Relaxed structures: Sc3Pd2In4

In Sc3Pd2In4, one Sc atom in 9 was replaced by Lu or Hf. All runs used one cell of 27 atoms, in which the atoms and the lattice relaxed.

Sc3Pd2In4 (P3), relaxed in r2SCAN:
{"group": "P3", "cell": {"a": 7.716, "c": 3.563}, "sites": [["In", "1c", "2/3", "1/3", 0.5001], ["In", "3d", 0.0012, 0.7336, 0.4999], ["Pd", "1a", 0, 0, 0.9999], ["Pd", "1b", "1/3", "2/3", 0.5001], ["Sc", "3d", 0.0293, 0.4079, 0]]}

Sc3Pd2In4 (started in P3), relaxed in PBEsol:
{"group": "P-6", "cell": {"a": 7.664, "c": 3.516}, "sites": [["In", "1f", "2/3", "1/3", 0.5], ["In", "3k", 0.0014, 0.269, 0.5], ["Pd", "1a", 0, 0, 0], ["Pd", "1d", "1/3", "2/3", 0.5], ["Sc", "3j", 0.0287, 0.6216, 0]]}

Sc3Pd2In4 (started in P3), relaxed in HSE06:
{"group": "P-6", "cell": {"a": 7.726, "c": 3.557}, "sites": [["In", "1e", "2/3", "1/3", 0], ["In", "3j", 0.0005, 0.7334, 0], ["Pd", "1b", 0, 0, 0.5], ["Pd", "1c", "1/3", "2/3", 0], ["Sc", "3k", 0.0297, 0.4075, 0.5]]}

Sc3Pd2In4 (P3), relaxed in HSE12s:
{"group": "P3", "cell": {"a": 7.725, "c": 3.564}, "sites": [["In", "1c", "2/3", "1/3", 0.5001], ["In", "3d", 0.0004, 0.7341, 0.4999], ["Pd", "1a", 0, 0, 0.9999], ["Pd", "1b", "1/3", "2/3", 0.5001], ["Sc", "3d", 0.03, 0.4084, 0]]}

Lu substituting for Sc in Sc3Pd2In4 (P3), 1 in 9, relaxed in r2SCAN:
27
Lattice="7.73 0.0034 3.5823 -3.8623 6.6821 3.5828 -3.8679 -6.6851 3.5823" pbc="T T T"
Pd -0.009 0.013 0.022
Sc -1.727 -2.532 3.57
Sc 3.054 -0.161 3.57
Pd -0.011 0.015 3.565
Sc -1.343 2.721 3.605
In -0.005 -4.451 5.299
Pd 3.865 -2.221 5.307
In 1.032 -1.761 5.319
In -2.825 -4.891 5.391
Pd -3.858 -2.221 5.442
In -2.053 -0.019 5.377
In 5.653 -0.008 5.383
In 1.025 1.777 5.378
In -3.864 2.223 5.369
Pd 0.01 4.457 5.372
In -2.82 4.908 5.383
In 3.849 2.224 5.454
Sc -1.34 2.711 7.141
Lu 2.49 -3.931 7.166
Sc -1.659 -2.551 7.175
Sc -4.7 -0.19 7.17
Sc 3.042 -0.233 7.173
Pd 0.01 -0.027 7.16
Sc 2.179 4.168 7.168
In -2.057 -0.019 8.943
In 1.034 1.767 8.934
In 1.026 -1.765 9.002

Lu substituting for Sc in Sc3Pd2In4 (P3), 1 in 9, relaxed in PBEsol:
27
Lattice="7.6786 0.0036 3.5357 -3.8365 6.637 3.5363 -3.8423 -6.6401 3.5357" pbc="T T T"
Pd -0.006 0.017 0.024
Sc -1.715 -2.516 3.524
Sc 3.026 -0.156 3.522
Pd -0.014 0.014 3.516
Sc -1.34 2.695 3.558
In -0.004 -4.42 5.237
Pd 3.839 -2.207 5.229
In 1.03 -1.756 5.25
In -2.801 -4.847 5.325
In -2.05 -0.021 5.308
In 5.604 -0.011 5.309
In 1.021 1.774 5.306
In -3.839 2.208 5.299
Pd 0.01 4.426 5.302
In -2.795 4.865 5.312
Pd -3.833 -2.206 5.382
In 3.824 2.209 5.376
Sc -1.336 2.685 7.048
Lu 2.478 -3.905 7.074
Sc -1.641 -2.53 7.083
Sc -4.672 -0.18 7.08
Sc 3.022 -0.23 7.079
Pd 0.009 -0.026 7.067
Sc 2.173 4.139 7.072
In -2.052 -0.02 8.83
In 1.033 1.765 8.816
In 1.026 -1.759 8.886

Lu substituting for Sc in Sc3Pd2In4 (P3), 1 in 9, relaxed in HSE06:
27
Lattice="7.7445 0.0039 3.5772 -3.8692 6.6962 3.578 -3.8756 -6.6995 3.5772" pbc="T T T"
Pd -0.013 0.009 0.024
Sc -1.739 -2.529 3.561
Sc 3.063 -0.156 3.564
Pd -0.009 0.022 3.561
Sc -1.334 2.724 3.607
In -0.007 -4.462 5.256
Pd 3.871 -2.221 5.287
In 1.03 -1.768 5.301
In -2.827 -4.903 5.379
Pd -3.862 -2.226 5.448
In -2.055 -0.017 5.371
In 5.663 -0.001 5.381
In 1.036 1.779 5.375
In -3.872 2.228 5.36
Pd 0.013 4.468 5.364
In -2.829 4.919 5.379
In 3.856 2.228 5.482
Pd 0.014 -0.033 7.147
Sc -1.333 2.713 7.125
Lu 2.485 -3.936 7.156
Sc -1.657 -2.559 7.165
Sc -4.717 -0.196 7.158
Sc 3.041 -0.245 7.167
Sc 2.181 4.19 7.161
In -2.061 -0.016 8.923
In 1.037 1.765 8.922
In 1.022 -1.771 8.997

Hf substituting for Sc in Sc3Pd2In4 (P3), 1 in 9, relaxed in r2SCAN:
27
Lattice="7.6873 -0.0041 3.5913 -3.8472 6.6529 3.5913 -3.8398 -6.6483 3.5905" pbc="T T T"
Sc -1.647 -2.537 3.602
Sc 3.047 -0.221 3.604
Pd 0.005 -0.02 3.633
Sc -1.352 2.725 3.589
Pd -3.861 -2.241 5.307
In -2.828 -4.892 5.423
In 0.006 -4.445 5.399
In 1.044 -1.782 5.412
In -2.071 -0.017 5.381
In 5.655 -0.023 5.414
In 1.019 1.796 5.375
In -3.841 2.228 5.384
In 3.854 2.219 5.376
Pd -0.006 4.443 5.376
In -2.817 4.908 5.381
Pd 3.842 -2.235 5.476
Pd -0.006 0.016 7.148
Pd 3.833 -6.614 7.175
Hf 2.505 -3.965 7.185
Sc -1.686 -2.513 7.173
Sc -4.653 -0.201 7.171
Sc 3.009 -0.164 7.181
Sc -1.346 2.735 7.179
Sc 2.148 4.131 7.181
In 1.02 -1.748 8.959
In -2.037 -0.004 8.956
In 1.015 1.776 8.954

Hf substituting for Sc in Sc3Pd2In4 (P3), 1 in 9, relaxed in PBEsol:
27
Lattice="7.6446 -0.0023 3.536 -3.8242 6.6141 3.5359 -3.8201 -6.6115 3.5354" pbc="T T T"
Sc -1.633 -2.519 3.545
Sc 3.024 -0.208 3.547
Sc -1.346 2.698 3.535
Pd 0.006 -0.017 3.577
Pd -3.838 -2.226 5.237
In -2.807 -4.854 5.336
In 0.004 -4.419 5.308
In 1.045 -1.781 5.326
In -2.07 -0.018 5.299
In 5.611 -0.021 5.332
In 1.019 1.797 5.295
In -3.819 2.215 5.301
In 3.831 2.207 5.301
Pd -0.004 4.419 5.294
In -2.793 4.869 5.299
Pd 3.822 -2.218 5.38
Pd -0.004 0.013 7.04
Pd 3.808 -6.579 7.063
Hf 2.483 -3.951 7.074
Sc -1.666 -2.5 7.063
Sc -4.635 -0.194 7.061
Sc 2.987 -0.158 7.071
Sc -1.34 2.707 7.068
Sc 2.147 4.112 7.071
In 1.021 -1.75 8.824
In -2.04 -0.007 8.816
In 1.016 1.777 8.817

Hf substituting for Sc in Sc3Pd2In4 (P3), 1 in 9, relaxed in HSE06:
27
Lattice="7.692 -0.0023 3.5938 -3.8478 6.6573 3.5936 -3.8436 -6.6545 3.5929" pbc="T T T"
Sc -1.654 -2.534 3.603
Sc 3.051 -0.223 3.606
Pd 0.005 -0.017 3.633
Sc -1.346 2.726 3.595
Pd -3.861 -2.241 5.302
In -2.83 -4.899 5.422
In 0.004 -4.448 5.395
In 1.039 -1.782 5.411
In -2.067 -0.014 5.388
In 5.66 -0.018 5.416
In 1.024 1.789 5.379
In -3.844 2.229 5.387
In 3.856 2.222 5.39
Pd -0.004 4.445 5.375
In -2.822 4.912 5.385
Pd 3.844 -2.232 5.493
Pd 3.834 -6.621 7.179
Hf 2.502 -3.961 7.19
Sc -1.687 -2.516 7.177
Sc -4.655 -0.207 7.174
Sc 3.01 -0.171 7.189
Pd -0.002 0.012 7.156
Sc -1.34 2.742 7.18
Sc 2.14 4.136 7.188
In 1.017 -1.752 8.969
In -2.035 -0.002 8.961
In 1.014 1.774 8.963

Hf substituting for Sc in Sc3Pd2In4 (P3), 1 in 9, relaxed in HSE12s:
27
Lattice="7.6942 -0.0017 3.5968 -3.8484 6.6593 3.5965 -3.8453 -6.6573 3.596" pbc="T T T"
Sc -1.668 -2.536 3.604
Sc 3.053 -0.22 3.607
Pd 0.003 -0.017 3.636
Sc -1.347 2.73 3.6
Pd -3.862 -2.241 5.323
In -2.835 -4.905 5.425
In 0.003 -4.449 5.397
In 1.035 -1.78 5.413
In -2.062 -0.013 5.394
In 5.668 -0.013 5.416
In 1.024 1.785 5.384
In -3.847 2.229 5.393
In 3.858 2.223 5.394
Pd -0.002 4.447 5.386
In -2.825 4.915 5.392
Pd 3.846 -2.231 5.474
Pd 3.838 -6.626 7.186
Hf 2.501 -3.951 7.194
Sc -1.691 -2.519 7.186
Sc -4.652 -0.211 7.183
Sc 3.019 -0.18 7.194
Pd 0 0.012 7.161
Sc -1.34 2.742 7.186
Sc 2.142 4.136 7.193
In 1.014 -1.749 8.977
In -2.029 0 8.971
In 1.012 1.769 8.971
